Relaxed point defects in AlZnAsS (Cc)

Each is one defect in a periodic cell, named by the atoms that it adds and removes. Nearby atoms may have rearranged, and its site needn't be the most stable one. Unless it was free, the lattice is the bulk crystal's, which may come from another functional.

One interstitial S atom (Al12As12S13Zn12, charge -2), loosely relaxed in r2SCAN:
49
Lattice="3.8793 -7.8212 5.5295 -3.8793 -7.8212 -5.5295 7.8543 3.9106 -5.5679" pbc="T T T"
Zn 5.921 -5.021 -8.315
Al 1.959 -5.017 -8.241
S 3.884 -4.965 -6.899
As 3.983 -0.957 -6.942
As 0.028 -4.913 -6.85
Zn 7.598 1.025 -5.726
Zn 3.975 -2.936 -5.564
Zn 0.105 -6.891 -5.503
Al 3.975 -6.879 -5.548
Al 7.934 -10.935 -5.317
S 2.288 -10.039 -4.724
As 5.95 -2.975 -4.193
S 1.953 -2.888 -4.182
S 5.77 0.981 -4.164
As 5.922 -10.905 -4.055
As 2.045 -6.764 -4.104
S 5.858 -6.828 -4.138
S -1.87 -6.855 -4.025
S 0.347 -11.707 -3.388
Al 2.027 -8.826 -2.858
Zn 5.888 -8.863 -2.788
Al -1.916 -4.909 -2.781
Al 5.887 -4.925 -2.789
Zn 2.025 -4.815 -2.769
Al 2.012 -1.039 -2.767
Zn 5.975 -1.035 -2.742
Zn 1.858 -13.052 -2.471
As 8.107 -0.877 -1.587
As 0.068 -8.877 -1.4
S 3.887 -8.855 -1.399
S -0.053 -4.954 -1.415
S 7.804 -4.949 -1.442
As 3.964 -4.799 -1.383
S 3.908 -1.015 -1.444
S -0.076 -12.993 -0.894
Zn 8.136 -2.853 -0.217
Al 0.031 -6.861 -0.065
Zn 0.066 -10.856 0.013
Al 3.92 -10.728 -0.008
Zn 3.919 -6.782 -0.023
Al 7.798 -6.816 -0.02
Al 4.007 -2.891 0.132
As 1.697 -2.745 1.078
S 1.9 -6.713 1.296
As 2.005 -10.728 1.425
As 5.866 -6.953 1.365
Al 2.184 -4.643 2.524
Zn 1.941 -8.668 2.677
As 3.864 -8.729 4.07

One interstitial S atom (Al12As12S13Zn12, charge -1, atomic moments summing to 0.6 μB), relaxed in r2SCAN:
49
Lattice="3.8793 -7.8212 5.5295 -3.8793 -7.8212 -5.5295 7.8543 3.9106 -5.5679" pbc="T T T"
Zn 5.918 -4.934 -8.299
Al 1.952 -4.976 -8.244
As 4.146 -8.657 -7.115
S 3.889 -4.939 -6.911
Zn 7.593 0.884 -5.694
Zn 3.978 -2.913 -5.563
Zn 0.097 -6.852 -5.522
Al 3.994 -6.833 -5.549
Al 7.935 -10.933 -5.307
S 2.301 -10.218 -4.612
S 5.876 -6.818 -4.156
As 5.946 -2.988 -4.199
S 1.962 -2.866 -4.184
S 5.777 1.004 -4.155
As 5.918 -10.867 -4.065
As 2.045 -6.785 -4.14
S -1.87 -6.809 -4.036
Al 2.057 -8.823 -2.871
Zn 5.892 -8.834 -2.774
Al -1.904 -4.895 -2.754
Al 5.909 -4.926 -2.792
Zn 2.025 -4.826 -2.808
Al 2.036 -1.028 -2.762
Zn 5.951 -1.028 -2.793
Zn 1.803 -12.994 -2.493
S 3.948 -0.99 -1.455
As 3.87 -12.701 -1.352
As 0.085 -8.899 -1.425
S 3.892 -8.83 -1.388
As 7.862 -8.758 -1.408
S -0.021 -5.004 -1.4
S 7.821 -4.934 -1.426
As 3.958 -4.801 -1.417
As 0.05 -0.987 -1.37
S -0.097 -13.006 -0.943
Zn 8.135 -2.818 -0.234
Zn 0.071 -10.857 0.021
Al 3.931 -10.713 -0.012
Al 0.035 -6.92 -0.046
Zn 3.923 -6.771 -0.033
Al 7.793 -6.801 -0.014
Al 4.044 -2.858 0.038
As 1.758 -2.663 1.061
S 1.913 -6.773 1.328
As 2.016 -10.742 1.422
As 5.855 -6.921 1.381
S 4.032 -3.883 2.06
Al 2.128 -4.81 2.625
Zn 1.972 -8.744 2.75

One interstitial As atom (Al12As13S12Zn12, charge +1), loosely relaxed in r2SCAN:
49
Lattice="3.8793 -7.8212 5.5295 -3.8793 -7.8212 -5.5295 7.8543 3.9106 -5.5679" pbc="T T T"
Al 2.267 -4.913 -8.459
As 4.046 -8.699 -6.954
As 0.258 -4.75 -6.987
S 4.067 -4.877 -6.934
As 4.162 -0.885 -6.917
Zn 6.5 0.033 -5.68
Al 4.071 -6.754 -5.555
Zn 0.159 -6.707 -5.61
Zn 4.019 -2.896 -5.567
As 7.9 1.817 -4.968
S 2.052 -10.663 -4.178
As 6.018 -10.68 -4.181
S -1.872 -6.782 -4.214
As 2.099 -6.822 -4.197
S 5.967 -6.742 -4.168
As 5.982 -2.925 -4.192
S 2.037 -2.82 -4.177
S 5.208 0.951 -3.782
Al -1.791 -4.946 -2.874
Zn 2.137 -4.838 -2.863
Zn 2.135 -12.679 -2.765
Al 2.119 -8.774 -2.806
Zn 5.998 -8.729 -2.792
Al 5.988 -4.872 -2.784
Al 2.141 -0.968 -2.801
Zn -1.76 -8.706 -2.681
Zn 5.926 -1.051 -2.696
S 0.077 -5.149 -1.527
S 0.05 -12.63 -1.433
As 0.205 -8.804 -1.362
S 3.996 -8.776 -1.409
S 7.854 -4.886 -1.366
As 4.02 -4.836 -1.412
S 3.944 -1 -1.348
Al 4.076 -2.882 -0.052
Al 0.103 -14.449 -0.02
Zn 0.118 -10.732 0.029
Al 4.019 -10.666 -0.036
Al 0.101 -6.885 0.001
Zn 3.808 -6.8 -0.04
Al 7.619 -6.752 -0.01
Zn 7.931 -2.825 -0.012
As 2.089 -10.738 1.402
S 1.919 -6.776 1.439
As 5.698 -6.823 1.384
As 2.187 -2.836 1.422
Zn 2.01 -8.824 2.842
Al 2.001 -4.862 2.754
As 4.063 -8.582 4.127

One interstitial As atom (Al12As13S12Zn12, charge +3), relaxed in r2SCAN:
49
Lattice="3.8793 -7.8212 5.5295 -3.8793 -7.8212 -5.5295 7.8543 3.9106 -5.5679" pbc="T T T"
Al 2.06 -4.896 -8.311
Al 5.893 -0.999 -8.344
As 0.103 -4.891 -6.919
S 3.948 -4.917 -6.946
As 3.845 -8.717 -6.834
Zn 3.935 -2.941 -5.573
Al 7.776 -2.908 -5.597
Zn 7.815 0.985 -5.605
Zn 0.016 -6.81 -5.511
Zn 7.868 -6.825 -5.547
Al 3.94 -6.738 -5.508
As 5.938 -10.813 -4.217
S 1.914 -10.653 -4.183
S 5.857 -6.788 -4.159
S 5.879 1.036 -4.161
S -1.964 -6.799 -4.139
As 1.984 -6.814 -4.136
S 1.951 -2.894 -4.144
As 5.858 -2.94 -4.132
Zn 5.97 -8.855 -2.906
Zn -1.902 -8.784 -2.755
Al 1.954 -8.769 -2.783
Zn 1.806 -4.896 -2.763
Al 6.033 -4.928 -2.821
Al 1.937 -1.042 -2.776
Zn 5.872 -0.952 -2.798
Zn 2.007 -12.551 -2.658
Al 9.669 -0.913 -2.609
S 3.915 -9.028 -1.539
As 0.035 -8.787 -1.365
As 7.824 -8.769 -1.391
S -0.096 -4.925 -1.357
S 7.838 -4.886 -1.404
As 3.91 -4.803 -1.442
S 3.845 -0.95 -1.442
S -0.046 -12.746 -1.346
Zn 4.725 -7.15 -0.677
Al 7.975 -6.773 -0.092
Al 0.048 -14.649 0.006
Al 3.934 -10.793 0.022
Zn 7.839 -2.888 0.004
Al 3.918 -2.719 -0.023
As 3.738 -5.401 0.995
As 1.967 -10.775 1.378
As 5.98 -6.802 1.389
As 1.926 -2.981 1.356
S 1.776 -6.715 1.482
Zn 1.987 -8.842 2.763
As 3.909 -8.769 4.142

One interstitial As atom (Al12As13S12Zn12, charge -1), loosely relaxed in r2SCAN:
49
Lattice="3.8793 -7.8212 5.5295 -3.8793 -7.8212 -5.5295 7.8543 3.9106 -5.5679" pbc="T T T"
Al 2.016 -4.833 -8.342
Zn 5.784 -5.148 -8.079
As 3.981 -8.788 -6.924
S 3.785 -4.985 -6.79
Zn 0.559 -6.669 -5.769
Al 7.743 -10.741 -5.544
Al 4.036 -6.862 -5.476
Zn 3.963 -2.881 -5.549
S -1.082 -7.971 -5.124
As 5.983 -2.99 -4.264
As 5.748 -10.722 -4.215
S 1.961 -2.825 -4.163
S 5.863 1.112 -4.21
S 1.845 -10.629 -4.148
S 5.928 -6.759 -4.135
As 2.173 -6.795 -4.042
As -2.409 -6.939 -3.676
Zn 6.101 -0.97 -3.012
Zn 1.937 -12.683 -2.775
Al 1.989 -8.8 -2.76
Zn 5.9 -8.795 -2.781
Al 5.877 -4.851 -2.753
Al 9.818 -1.118 -2.766
Al 2.056 -0.927 -2.759
Al -1.826 -4.852 -2.654
Zn 2.073 -4.787 -2.725
S 4.115 -1.143 -1.795
As 3.936 -12.548 -1.455
S -0.028 -12.776 -1.363
As 0.05 -8.837 -1.382
S 3.889 -8.782 -1.369
As 7.858 -8.719 -1.383
S 7.785 -4.908 -1.408
S 0.055 -4.911 -1.319
As 3.961 -4.672 -1.289
Zn 3.921 -6.727 -0.054
Zn 0.081 -10.767 0.032
Al 3.97 -10.661 0.01
Al 0.079 -6.869 -0.043
Al 7.813 -6.766 -0.005
Zn 0.039 -2.858 0.013
Zn 7.656 -2.921 -0.018
Al 3.788 -2.551 0.06
As 2.024 -10.793 1.402
S 1.933 -6.859 1.378
As 5.856 -6.808 1.365
As 1.899 -3.085 1.477
Zn 1.953 -8.838 2.768
As 3.911 -8.756 4.115

One interstitial As atom (Al12As13S12Zn12, charge -3), loosely relaxed in r2SCAN:
49
Lattice="3.8793 -7.8212 5.5295 -3.8793 -7.8212 -5.5295 7.8543 3.9106 -5.5679" pbc="T T T"
Al 2.068 -4.853 -8.328
As 3.986 -8.814 -6.891
As 0.099 -4.893 -6.942
S 3.903 -4.858 -6.915
Zn 3.774 -2.771 -5.699
Zn 0.115 -6.929 -5.624
Al 4 -6.793 -5.593
As 5.783 -2.618 -4.543
S 5.941 -6.642 -4.332
As 5.971 -10.701 -4.165
As 2.051 -6.868 -4.187
S -1.912 -6.676 -4.188
S 1.935 -2.869 -4.184
S 1.888 -10.793 -4.138
S 5.991 1.032 -4.051
S 8.392 -3.709 -3.496
Al 6.334 -4.535 -3.168
Zn 5.952 -8.614 -2.95
Zn 2.004 -12.775 -2.797
Al 1.985 -8.853 -2.838
Zn 2.201 -4.911 -2.76
Al -1.845 -4.815 -2.813
Zn -1.891 -8.528 -2.695
Zn 5.859 -1.076 -2.722
Al 2.05 -1.047 -2.708
Zn 9.824 -5.125 -2.539
As 4.41 -4.815 -1.747
S 3.945 -8.914 -1.527
As 7.862 -8.649 -1.538
S 0.064 -4.759 -1.53
As 0.106 -8.557 -1.396
S 0.032 -12.67 -1.335
S 3.873 -1.163 -1.322
As 0.103 -0.914 -1.325
S 7.873 -5.099 -1.017
Zn 4.322 -6.84 -0.342
Zn 0.083 -10.576 -0.092
Al 0.058 -14.566 -0.001
Al 3.961 -10.727 -0.048
Zn 7.844 -3.003 0.016
Al 0.252 -6.575 0.058
Al 3.711 -3.486 0.147
Zn 0.111 -2.88 0.062
Al 7.98 -6.941 0.175
As 2.503 -5.725 0.702
As 2.017 -10.74 1.318
As 5.97 -6.974 1.417
As 1.941 -2.673 1.585
Al 1.982 -4.793 2.804

One interstitial As atom (Al12As13S12Zn12, charge +2, atomic moments summing to 0.6 μB), loosely relaxed in r2SCAN:
49
Lattice="3.8793 -7.8212 5.5295 -3.8793 -7.8212 -5.5295 7.8543 3.9106 -5.5679" pbc="T T T"
Al 2.185 -4.872 -8.366
As 0.19 -4.782 -6.963
As 4.041 -8.693 -6.944
S 4.037 -4.877 -6.929
As 4.145 -0.885 -6.919
Zn 0.158 -6.732 -5.579
Zn 4.021 -2.892 -5.565
Zn 6.476 -0.005 -5.648
Al 4.06 -6.752 -5.539
As 8.052 1.87 -4.905
S 2.08 -10.657 -4.182
As 6.03 -10.711 -4.189
S -1.872 -6.765 -4.202
As 2.09 -6.815 -4.176
S 5.958 -6.746 -4.171
As 5.981 -2.913 -4.195
S 2.039 -2.831 -4.193
S 5.309 0.978 -3.892
Al -1.808 -4.912 -2.874
Zn 2.146 -4.822 -2.862
Zn 2.1 -12.661 -2.787
Al 2.117 -8.773 -2.804
Zn 5.995 -8.741 -2.806
Al 5.982 -4.871 -2.799
Al 2.152 -0.991 -2.817
Zn -1.811 -8.676 -2.697
Zn 9.834 -4.932 -2.738
Zn 5.927 -1.051 -2.687
S 0.061 -5.06 -1.474
S 0.053 -12.651 -1.424
As 0.174 -8.799 -1.389
S 3.996 -8.783 -1.419
S 7.843 -4.875 -1.378
As 4.025 -4.846 -1.409
S 3.952 -0.985 -1.361
As 0.188 -0.825 -1.407
Al 4.141 -2.875 -0.084
Al 0.112 -14.477 -0.024
Zn 0.091 -10.724 0.018
Al 4.017 -10.664 -0.044
Al 0.098 -6.88 0.002
Zn 3.824 -6.816 -0.039
Al 7.586 -6.74 -0.041
Zn 7.942 -2.835 -0.02
As 2.075 -10.73 1.372
S 1.927 -6.785 1.439
As 5.709 -6.829 1.4
As 2.264 -2.877 1.417
Al 2.005 -4.893 2.787

One interstitial As atom (Al12As13S12Zn12, charge -2, atomic moments summing to 0.5 μB), loosely relaxed in r2SCAN:
49
Lattice="3.8793 -7.8212 5.5295 -3.8793 -7.8212 -5.5295 7.8543 3.9106 -5.5679" pbc="T T T"
Al 2.102 -4.847 -8.352
S 3.953 -4.889 -6.971
As 0.137 -4.834 -6.962
As 4.052 -8.774 -6.938
Zn 3.743 -2.823 -5.712
Zn 0.126 -6.797 -5.565
Al 4.026 -6.778 -5.588
As 5.677 -2.708 -4.432
As 6.005 -10.692 -4.178
As 2.08 -6.826 -4.171
S -1.91 -6.712 -4.211
S 5.917 -6.636 -4.249
S 1.913 -2.869 -4.165
S 2.01 -10.687 -4.128
S 6.018 1.048 -4.099
S 8.324 -3.758 -3.473
Al 6.256 -4.589 -2.984
Zn 5.956 -8.635 -2.929
Zn 2.031 -12.719 -2.787
Al 2.025 -8.778 -2.78
Zn -1.875 -8.65 -2.817
Al -1.872 -4.852 -2.824
Zn 5.95 -1.007 -2.788
Zn 2.12 -4.897 -2.711
Al 2.026 -1.043 -2.723
Zn 9.807 -5.161 -2.572
As 4.254 -4.762 -1.556
S 3.977 -8.859 -1.486
As 7.862 -8.685 -1.518
S 0 -4.828 -1.499
S 0.046 -12.679 -1.373
As 0.056 -8.637 -1.431
S 3.929 -1.017 -1.356
As 0.085 -0.933 -1.346
S 7.814 -5.096 -1.007
Zn 4.321 -6.821 -0.232
Zn 0.031 -10.604 -0.067
Al 0.07 -14.577 -0.034
Al 3.951 -10.697 -0.039
Al 0.044 -6.697 0.04
Zn 7.925 -2.962 -0.034
Zn 0.126 -2.92 -0.001
Al 4.003 -2.938 0
Al 7.978 -6.957 0.164
As 2.305 -6.145 0.781
As 1.987 -10.78 1.302
As 2.051 -2.801 1.412
As 6 -6.936 1.458
Al 2.047 -4.827 2.731

One interstitial Zn atom (Al12As12S12Zn13, charge +2), loosely relaxed in r2SCAN:
49
Lattice="3.8793 -7.8212 5.5295 -3.8793 -7.8212 -5.5295 7.8543 3.9106 -5.5679" pbc="T T T"
Zn 4.013 -6.903 -8.419
Al 1.921 -4.789 -8.321
S 3.906 -4.968 -6.976
As 4.055 -8.794 -6.902
Zn 0.069 -6.805 -5.553
Zn 3.956 -2.787 -5.466
Al 3.987 -6.812 -5.447
S 1.941 -10.687 -4.166
As 5.921 -10.701 -4.21
As 1.999 -6.857 -4.151
S -1.939 -6.797 -4.162
S 5.893 -6.777 -4.158
As 5.949 -2.96 -4.177
S 1.953 -2.868 -4.157
S 5.841 1.079 -4.156
Zn 2.006 -12.713 -2.789
Zn -1.805 -8.751 -2.817
Al 2.023 -8.804 -2.759
Zn 5.872 -8.772 -2.782
Al -1.894 -4.917 -2.772
Zn 1.999 -4.874 -2.799
Al 5.907 -4.904 -2.782
Zn 5.853 -1.054 -2.757
Al 2.006 -0.984 -2.793
As 7.862 -8.782 -1.452
S 0.036 -12.766 -1.365
As 3.915 -12.655 -1.372
As 0.067 -8.799 -1.373
S 3.905 -8.825 -1.389
S -0.001 -4.972 -1.4
As 3.944 -4.87 -1.404
S 7.809 -4.927 -1.422
As 0.057 -0.952 -1.391
S 3.897 -0.999 -1.39
Al 7.8 -6.829 -0.092
Zn 0.071 -2.966 -0.145
Al 4.021 -2.892 -0.091
Al 0.054 -14.652 0.001
Zn 0.042 -10.751 0.012
Al 3.933 -10.698 -0.001
Al 0.051 -6.835 -0.002
Zn 3.956 -6.832 -0.014
Zn 7.799 -3.057 0.04
As 1.988 -10.781 1.391
S 1.946 -6.836 1.376
As 5.91 -6.848 1.364
As 2.05 -3.024 1.354
Zn 1.975 -8.832 2.765
Al 2.093 -5.021 2.775

One interstitial Zn atom (Al12As12S12Zn13, charge +1, atomic moments summing to 0.5 μB), loosely relaxed in r2SCAN:
49
Lattice="3.8793 -7.8212 5.5295 -3.8793 -7.8212 -5.5295 7.8543 3.9106 -5.5679" pbc="T T T"
Zn 3.977 -6.83 -8.427
Al 2.084 -4.948 -8.334
As 0.117 -4.864 -6.95
As 4.047 -8.764 -6.887
S 3.978 -4.811 -6.776
Zn 0.071 -6.804 -5.549
Al 4.003 -6.76 -5.453
Zn 3.982 -2.795 -5.456
S 5.703 0.998 -4.286
As 5.936 -10.805 -4.193
S 1.972 -10.691 -4.175
S -1.936 -6.794 -4.153
S 1.953 -2.857 -4.152
As 2.008 -6.857 -4.147
S 5.904 -6.8 -4.148
As 5.966 -2.93 -4.15
Zn 2.036 -12.718 -2.789
Al 2.025 -8.813 -2.769
Zn 5.868 -8.847 -2.816
Al -1.907 -4.912 -2.762
Zn 1.983 -4.864 -2.801
Al 5.906 -4.901 -2.804
Al 1.999 -0.981 -2.789
Zn 5.869 -1.003 -2.769
Zn -1.857 -8.745 -2.75
As 7.832 -8.803 -1.471
S 0.038 -12.764 -1.363
As 0.075 -8.788 -1.369
S 3.901 -8.85 -1.397
S -0.009 -4.949 -1.389
As 3.942 -4.879 -1.422
S 7.793 -4.929 -1.446
As 0.055 -0.952 -1.384
S 3.9 -1.002 -1.395
Al 7.718 -6.848 -0.135
Zn 0.023 -2.941 -0.078
Al 4.038 -2.907 -0.091
Al 0.051 -14.654 0.011
Zn 0.047 -10.748 0.013
Al 3.956 -10.737 -0.024
Al 0.039 -6.82 0
Zn 3.901 -6.841 -0.024
Zn 7.845 -3.04 0.011
As 2.006 -10.786 1.38
As 5.846 -6.85 1.354
S 1.923 -6.811 1.386
As 2.072 -2.983 1.354
Zn 1.977 -8.831 2.764
Al 2.077 -4.974 2.778

One interstitial Al atom (Al13As12S12Zn12, charge +3), loosely relaxed in r2SCAN:
49
Lattice="3.8793 -7.8212 5.5295 -3.8793 -7.8212 -5.5295 7.8543 3.9106 -5.5679" pbc="T T T"
Al 3.994 -6.892 -8.428
Al 1.881 -4.756 -8.325
S 3.912 -5.061 -7.068
As 4.049 -8.777 -6.93
Zn 0.072 -6.795 -5.557
Al 3.996 -6.825 -5.413
Zn 3.935 -2.634 -5.346
S 1.935 -10.68 -4.162
As 5.916 -10.676 -4.212
As 1.996 -6.855 -4.154
S -1.938 -6.79 -4.178
S 5.9 -6.78 -4.15
As 5.956 -2.981 -4.18
S 1.939 -2.863 -4.131
S 5.908 1.066 -4.1
Zn -1.744 -8.713 -2.851
Zn 2.001 -12.703 -2.792
Al 2.035 -8.796 -2.752
Zn 5.862 -8.762 -2.764
Al -1.882 -4.918 -2.785
Zn 2.017 -4.881 -2.799
Al 5.897 -4.911 -2.77
Al 1.994 -0.974 -2.783
Zn 5.809 -1.115 -2.729
As 7.874 -8.779 -1.465
S 0.032 -12.77 -1.372
As 3.899 -12.643 -1.361
As 0.077 -8.812 -1.37
S 3.911 -8.819 -1.38
S 0.007 -4.997 -1.418
As 3.94 -4.871 -1.389
S 7.812 -4.916 -1.423
S 3.878 -1 -1.368
Zn 0.13 -2.983 -0.247
Al 7.778 -6.826 -0.127
Al 4.028 -2.895 -0.089
Al 0.049 -14.651 0.001
Zn 0.036 -10.765 0.007
Al 3.928 -10.686 0.005
Al 0.056 -6.844 -0.009
Zn 3.969 -6.835 -0.01
Zn 7.791 -3.082 0.064
As 1.978 -10.785 1.385
S 1.951 -6.85 1.367
As 5.93 -6.842 1.37
As 2.017 -3.038 1.37
Zn 1.959 -8.845 2.752
Al 2.108 -5.062 2.772
As 3.916 -8.758 4.127

One interstitial Al atom (Al13As12S12Zn12, charge +2, atomic moments summing to 0.5 μB), relaxed in r2SCAN:
49
Lattice="3.8793 -7.8212 5.5295 -3.8793 -7.8212 -5.5295 7.8543 3.9106 -5.5679" pbc="T T T"
Al 4.003 -6.873 -8.426
Al 1.904 -4.796 -8.331
S 3.913 -4.97 -6.97
As 4.01 -8.806 -6.919
Zn 0.083 -6.812 -5.555
Zn 3.94 -2.804 -5.477
Al 3.99 -6.822 -5.428
S 1.999 -10.694 -4.158
As 5.948 -10.707 -4.192
S -1.926 -6.78 -4.169
S 5.898 -6.788 -4.162
As 5.939 -2.964 -4.194
S 1.948 -2.872 -4.152
S 5.816 1.07 -4.166
As 2.003 -6.858 -4.142
Zn 2 -12.713 -2.783
Al 2.039 -8.813 -2.76
Zn 5.877 -8.773 -2.77
Zn -1.769 -8.717 -2.825
Al -1.899 -4.903 -2.769
Zn 2.006 -4.87 -2.795
Al 5.909 -4.903 -2.793
Zn 5.799 -1.078 -2.764
Al 1.993 -0.986 -2.796
S 0.018 -12.764 -1.369
As 3.912 -12.654 -1.364
As 0.084 -8.799 -1.369
S 3.908 -8.828 -1.383
As 7.863 -8.784 -1.443
S -0.001 -4.966 -1.402
As 3.954 -4.878 -1.41
S 7.799 -4.935 -1.423
S 3.88 -1.007 -1.384
Zn 0.115 -2.956 -0.17
Al 7.759 -6.831 -0.085
Al 4.089 -2.908 -0.087
Al 0.06 -14.65 0.007
Zn 0.039 -10.757 0.007
Al 3.93 -10.696 0.008
Al 0.046 -6.829 -0.006
Zn 3.933 -6.833 -0.008
Zn 7.851 -3.07 0.037
As 2.084 -2.994 1.344
As 1.98 -10.769 1.394
S 1.929 -6.83 1.379
As 5.874 -6.846 1.372
Zn 1.954 -8.831 2.781
Al 2.081 -5.014 2.767
As 3.927 -8.76 4.135

S in place of one Zn atom (Al12As12S13Zn11, charge +2), loosely relaxed in r2SCAN:
48
Lattice="3.8793 -7.8212 5.5295 -3.8793 -7.8212 -5.5295 7.8543 3.9106 -5.5679" pbc="T T T"
Al 2.172 -4.95 -8.367
Al 5.879 -0.94 -8.266
S 3.983 -4.894 -6.954
As 3.989 -8.784 -6.945
As 0.197 -4.869 -6.868
Al 4.133 -6.781 -5.677
Al 7.835 -10.734 -5.55
S 0.306 -6.674 -5.505
Zn 3.996 -2.891 -5.546
S 1.942 -10.787 -4.154
As 5.857 -10.784 -4.155
S 5.884 -6.82 -4.185
As 2.126 -6.746 -4.201
As 5.959 -2.993 -4.207
S 1.959 -2.862 -4.18
S 5.896 1.013 -4.176
S -2.176 -6.713 -3.992
Zn 5.949 -1.023 -2.851
Al 1.939 -8.887 -2.823
Zn -1.903 -8.758 -2.827
Zn 5.904 -8.823 -2.772
Al 5.94 -4.93 -2.81
Zn 1.974 -12.813 -2.695
Zn 1.943 -4.729 -2.719
Al 2.035 -1.016 -2.735
S 3.976 -1.281 -1.549
S -0.011 -12.763 -1.359
S 3.85 -8.889 -1.45
As 0.025 -8.757 -1.423
As 7.814 -8.743 -1.357
As 3.953 -5.006 -1.439
S -0.02 -4.925 -1.395
S 7.816 -4.926 -1.416
As 0.05 -0.948 -1.376
Al 3.924 -3.025 -0.052
Zn 0.029 -10.728 -0.048
Zn 3.934 -6.906 0.017
Al 0.063 -6.812 -0.013
Al 7.868 -6.774 -0.006
Zn 7.806 -2.952 -0.046
Zn 0.056 -2.907 -0.005
Al 3.929 -10.649 0.072
As 1.948 -10.76 1.375
As 5.918 -6.892 1.385
S 1.937 -6.79 1.381
As 2.001 -2.954 1.385
Zn 1.98 -8.783 2.762
Al 1.998 -4.916 2.768

S in place of one Zn atom (Al12As12S13Zn11, charge +1, atomic moments summing to 0.6 μB), relaxed in r2SCAN:
48
Lattice="3.8793 -7.8212 5.5295 -3.8793 -7.8212 -5.5295 7.8543 3.9106 -5.5679" pbc="T T T"
Al 2.173 -4.928 -8.387
Al 5.879 -0.98 -8.297
S 3.984 -4.916 -6.962
As 0.233 -4.783 -6.898
Al 4.117 -6.8 -5.66
S 0.376 -6.605 -5.566
Zn 3.997 -2.899 -5.558
Al 7.839 -10.74 -5.537
As 5.85 -10.775 -4.182
S 5.902 -6.817 -4.194
As 2.157 -6.694 -4.181
As 5.963 -2.993 -4.21
S 1.962 -2.863 -4.166
S 5.875 1.01 -4.166
S 1.948 -10.769 -4.14
S -2.17 -6.752 -4.01
Zn -1.902 -8.779 -2.847
Al 1.947 -8.848 -2.843
Zn 5.913 -8.827 -2.783
Al 5.928 -4.931 -2.809
Zn 5.912 -1.035 -2.833
Zn 1.984 -12.805 -2.683
Zn 1.956 -4.745 -2.694
Al 2.033 -1.026 -2.72
S 3.946 -1.304 -1.535
S -0.022 -12.77 -1.361
S 3.853 -8.861 -1.449
As 0.035 -8.762 -1.438
As 7.826 -8.739 -1.364
As 3.964 -4.988 -1.409
S -0.037 -4.934 -1.393
S 7.797 -4.937 -1.405
As 0.042 -0.959 -1.365
As 7.856 -0.97 -1.428
Zn 0.048 -10.732 -0.05
Zn 3.942 -6.899 0.027
Al 0.06 -6.829 -0.023
Al 7.841 -6.79 0.008
Al 3.93 -3.015 -0.038
Zn 0.037 -2.928 0.002
Zn 7.792 -2.941 -0.049
Al 3.939 -10.632 0.069
As 1.961 -10.766 1.386
As 5.906 -6.888 1.419
S 1.93 -6.807 1.382
As 1.993 -2.976 1.375
Zn 1.969 -8.801 2.778
Al 1.979 -4.923 2.763

S in place of one Al atom (Al11As12S13Zn12, charge +3), relaxed in r2SCAN:
48
Lattice="3.8793 -7.8212 5.5295 -3.8793 -7.8212 -5.5295 7.8543 3.9106 -5.5679" pbc="T T T"
Al 2.088 -5.065 -8.265
As 3.996 -8.756 -6.957
As 4.006 -0.991 -6.962
S 3.96 -4.937 -6.939
S 7.678 -10.992 -5.596
Al 4.005 -6.812 -5.553
Zn 0.072 -6.822 -5.529
Zn 3.965 -2.928 -5.531
Zn 7.835 0.833 -5.424
As 5.897 -10.892 -4.233
S 2.002 -10.681 -4.193
As 2.042 -6.798 -4.174
S 5.904 -6.801 -4.198
As 5.944 -2.974 -4.19
S 5.845 0.96 -4.158
S 1.956 -2.831 -4.106
S -1.704 -6.823 -3.973
Zn 5.991 -8.787 -2.867
Zn 9.621 -4.83 -2.857
Zn 1.971 -12.682 -2.795
Al 2.083 -8.807 -2.825
Zn 2.036 -4.853 -2.771
Al 5.907 -4.926 -2.808
Zn 5.877 -1.053 -2.767
Al 2.038 -0.948 -2.751
Zn -1.877 -8.778 -2.714
Al -1.837 -4.91 -2.722
S -0.04 -12.57 -1.526
S 3.982 -8.846 -1.483
As 3.974 -12.639 -1.424
As 0.159 -8.777 -1.378
S 7.783 -4.964 -1.387
S 0.05 -4.913 -1.353
As 3.974 -4.861 -1.395
S 3.898 -0.99 -1.38
As -0.084 -1.057 -1.331
Zn 7.749 -2.929 -0.153
Zn 3.955 -6.842 -0.054
Zn 0.01 -10.79 -0.017
Al 4.014 -10.671 -0.029
Al 7.825 -6.867 -0.018
Al 0.067 -6.803 0.023
Al 3.988 -2.895 -0.042
As 2.043 -10.711 1.387
S 1.96 -6.776 1.389
As 5.867 -6.85 1.383
As 2.029 -2.857 1.359
Al 1.953 -4.857 2.716

S in place of one Al atom (Al11As12S13Zn12, charge +1), relaxed in r2SCAN:
48
Lattice="3.8793 -7.8212 5.5295 -3.8793 -7.8212 -5.5295 7.8543 3.9106 -5.5679" pbc="T T T"
Al 2.054 -5.044 -8.268
As 4.014 -8.768 -6.975
As 4.013 -0.991 -6.959
S 3.945 -4.949 -6.931
S 7.74 -10.96 -5.588
Al 4.007 -6.834 -5.556
Zn 0.066 -6.79 -5.481
Zn 3.964 -2.923 -5.53
Zn 7.818 0.892 -5.463
As 5.91 -10.917 -4.236
S 2.004 -10.654 -4.2
As 2.07 -6.82 -4.163
S 5.915 -6.807 -4.208
As 5.943 -2.979 -4.183
S 5.829 0.956 -4.157
S 1.95 -2.825 -4.098
S -1.726 -6.862 -3.936
Zn 6.013 -8.825 -2.895
Zn 9.673 -4.864 -2.874
Zn 1.975 -12.655 -2.793
Al 2.068 -8.788 -2.796
Zn 2.034 -4.865 -2.772
Al 5.906 -4.937 -2.81
Zn 5.883 -1.049 -2.76
Zn -1.862 -8.829 -2.681
Al -1.84 -4.931 -2.736
Al 2.013 -0.932 -2.725
S -0.029 -12.496 -1.591
S 3.988 -8.865 -1.463
As 3.957 -12.669 -1.406
As 0.14 -8.742 -1.37
S 7.783 -4.979 -1.407
S 0.041 -4.895 -1.353
As 3.976 -4.859 -1.39
S 3.897 -0.987 -1.371
Zn 3.947 -6.854 -0.054
Zn 7.79 -2.938 -0.146
Zn 0.059 -10.747 -0.048
Al 3.989 -10.703 -0.018
Al 7.81 -6.875 -0.019
Al 0.06 -6.795 0.006
Al 3.959 -2.889 -0.024
As 1.981 -2.863 1.331
As 2.026 -10.77 1.387
S 1.947 -6.772 1.384
As 5.864 -6.835 1.389
Al 1.989 -4.818 2.698
As 3.782 -8.867 4.193
